Relaxed structures from a DFT study of the aqueous cleavage of the Ge-O bond of GeCl2(OH)-OGeH3 (a cluster model of GeO2) by H2O2 (keeping its O-O bond); 3 further explicit waters

They can include metastable forms and fragments. Learned potentials proposed many of the starting structures.

The reactants' complex (2 Cl, 2 Ge, 12 H and 7 O atoms, singlet), relaxed in B3LYP-D4 in a continuum of water:
23
pbc="F F F"
O -0.735 0.747 1.19
Ge 0.957 0.954 0.769
Cl 2.057 -0.894 1.003
Cl 1.895 2.419 2.06
O 1.032 1.474 -0.899
Ge 2.116 2.722 -1.732
O -2.377 -0.348 -0.698
O -1.672 -1.568 -0.996
O -1.211 -0.927 3.128
O 0.254 -0.612 -2.562
O -1.192 -2.961 1.345
H -0.889 0.153 2
H 3.555 2.396 -1.315
H 1.821 2.457 -3.209
H 1.638 4.092 -1.236
H -1.802 0.073 -0.007
H 0.546 0.175 -2.048
H -0.465 -1.03 3.739
H -1.206 -1.744 2.561
H -0.108 -0.256 -3.387
H -0.945 -1.262 -1.616
H -1.338 -2.48 0.496
H -1.936 -3.579 1.414

The products' complex (2 Cl, 2 Ge, 12 H and 7 O atoms, singlet), relaxed in B3LYP-D4 in a continuum of water:
23
pbc="F F F"
O 0.265 0.59 -2.188
Ge 0.656 -1.106 -2.288
Cl -1.05 -2.419 -2.356
Cl 1.84 -1.37 -4.062
O -0.677 1.265 0.142
Ge -1.435 2.92 0.376
O 2.734 -0.933 -0.634
O 1.568 -1.76 -0.862
O -2.044 -0.813 1.124
O 0.147 -2.406 1.491
O 1.785 0.738 1.149
H -0.128 0.853 -1.29
H -2.784 2.914 -0.358
H -0.412 3.868 -0.257
H -1.595 3.133 1.889
H 2.396 -0.291 0.072
H -1.244 0.518 0.488
H -1.293 -1.442 1.275
H -2.609 -1.245 0.466
H 0.646 -2.107 2.266
H 0.705 -2.165 0.722
H 1.657 0.296 2.002
H 0.871 0.963 0.834

An intermediate (2 Cl, 2 Ge, 12 H and 7 O atoms, singlet), relaxed in B3LYP-D4 in a continuum of water:
23
pbc="F F F"
O 1.238 -1.229 1.289
Ge -0.256 -0.233 1.497
Cl -0.637 0.695 3.461
Cl -1.467 -2.169 2.043
O -1.392 0.221 0.184
Ge -3.227 0.138 0.161
O 0.879 1.239 0.931
O 0.101 2.433 0.706
O 3.086 -1.32 -0.741
O 1.952 0.897 -1.346
O -0.32 0.266 -2.34
H 1.066 -2.141 1.576
H -3.591 1.297 -0.776
H -3.617 -1.229 -0.414
H -3.717 0.352 1.597
H 1.577 1.074 -0.396
H -0.652 2.087 0.18
H 3.989 -1.242 -0.395
H 2.5 -1.374 0.053
H 2.502 0.043 -1.223
H 1.108 0.628 -1.867
H -0.763 0.192 -1.457
H -0.359 -0.624 -2.725

An intermediate (2 Cl, 2 Ge, 12 H and 7 O atoms, singlet), relaxed in B3LYP-D4 in a continuum of water:
23
pbc="F F F"
O -1.938 -0.678 -0.598
Ge -0.541 -0.501 -1.721
Cl -1.904 0.229 -3.45
Cl 0.083 -2.319 -2.807
O 0.6 -1.019 -0.246
Ge 2.423 -1.46 -0.328
O 0.352 1.088 -2.014
O 1.468 1.386 -1.157
O -2.385 -0.796 2.119
O 0.166 0.173 1.945
O 0.144 2.703 0.836
H -2.765 -0.441 -1.05
H 2.881 -1.098 -1.737
H 3.037 -0.613 0.786
H 2.442 -2.966 -0.044
H 0.099 1.119 1.685
H 1.034 1.901 -0.427
H -2.292 -0.86 1.14
H -2.413 -1.713 2.431
H 0.397 -0.52 0.648
H -0.751 -0.112 2.179
H 0.586 3.457 1.26
H -0.72 3.041 0.55

An intermediate (2 Cl, 2 Ge, 12 H and 7 O atoms, singlet), relaxed in B3LYP-D4 in a continuum of water:
23
pbc="F F F"
O -0.797 -1.829 -1.536
Ge -1.309 -0.757 -0.184
Cl -3.284 0.204 -0.197
Cl -2.026 -2.558 1.088
O -0.131 -0.172 1.008
Ge -0.314 -0.013 2.829
O 1.705 0.013 -2.357
O 1.604 -1.368 -2.76
O -0.707 0.711 -1.432
O -0.47 2.959 -0.089
O 2.473 -0.104 0.161
H -0.959 -2.761 -1.315
H 0.212 -1.312 3.453
H -1.8 0.234 3.118
H 0.571 1.2 3.142
H -1.266 3.514 -0.115
H 1.551 -0.157 0.513
H 0.189 0.52 -1.835
H -0.626 1.592 -0.949
H 0.737 -1.64 -2.362
H -0.372 2.71 0.845
H 2.892 -0.94 0.418
H 2.125 -0.046 -1.443

A reactant or product on its own (2 Cl, 1 Ge, 2 H and 3 O atoms, singlet), relaxed in B3LYP-D4 in a continuum of water:
8
pbc="F F F"
O 0.075 -0.357 1.982
O 0.977 -0.459 0.854
Ge 0.258 0.46 -0.531
O -1.338 -0.114 -1.005
Cl -0.021 2.516 -0.007
Cl 1.763 0.248 -2.045
H -0.364 -1.23 1.972
H -1.35 -1.064 -1.221
